Tetragonal SrZnIn2Pb from first principles

This crystal was built from SrZnIn2Sn (I4mm; itself a constructed crystal) by replacing Sn by Pb.

We optimised the atoms and lattice with plane-wave r2SCAN in our DFT code, keeping the symmetry. We then ran GAM (VASP) on the result. For comparison we relaxed it with PBEsol (our DFT code) and the machine-learned potential PET-OMat-S.

Computing times, on virtual CPUs of a shared AMD EPYC server
Method | k-points | One run
r2SCAN (our DFT code) | 8×8×8 | 53 s on 1 CPU
r2SCAN (VASP) | 8×8×8 | not given
PBEsol (our DFT code) | 8×8×8 | 33 s on 1 CPU
GAM (VASP) | 8×8×8 | not given
HSE06 (our DFT code) | 8×8×8 | 63 s on 8 CPUs
PET-OMat-S | n/a | under 1 s on 1 CPU
One run is the wall time to compute the 5-atom cell from scratch, at fixed geometry with those k-points, plus any analysis of its bands, orbitals and charges, which differs between methods.

GAM is a nonseparable gradient functional of the Minnesota family, made for molecules, including those with transition metals. The density of states is a broadened average over interpolated bands, and can be 20% or more from the value at the Fermi level itself.

data_SrZnIn2Pb
_symmetry_space_group_name_H-M 'I4mm'
_symmetry_Int_Tables_number 107
_cell_length_a 4.835
_cell_length_b 4.835
_cell_length_c 11.809
_cell_angle_alpha 90
_cell_angle_beta 90
_cell_angle_gamma 90
loop_
_atom_site_label
_atom_site_fract_x
_atom_site_fract_y
_atom_site_fract_z
Zn1 0 0 0.6331
Sr1 0 0 0.0023
In1 0 0.5 0.2419
Pb1 0 0 0.4041

At 0 K, PBEsol finds a vibration that is very soft or unstable.

Formation energy (eV/atom): r2SCAN gives −0.348, PBEsol gives −0.264, PET-OMat-S gives −0.261
Volume per atom (Å³): r2SCAN gives 27.60, PBEsol gives 26.96, PET-OMat-S gives 28.66
Density of states within 0.4 eV of E_F (states/eV per atom): r2SCAN gives 0.30, PBEsol gives 0.36, GAM gives 0.44

It has no band gap in r2SCAN. It has none in HSE06 either.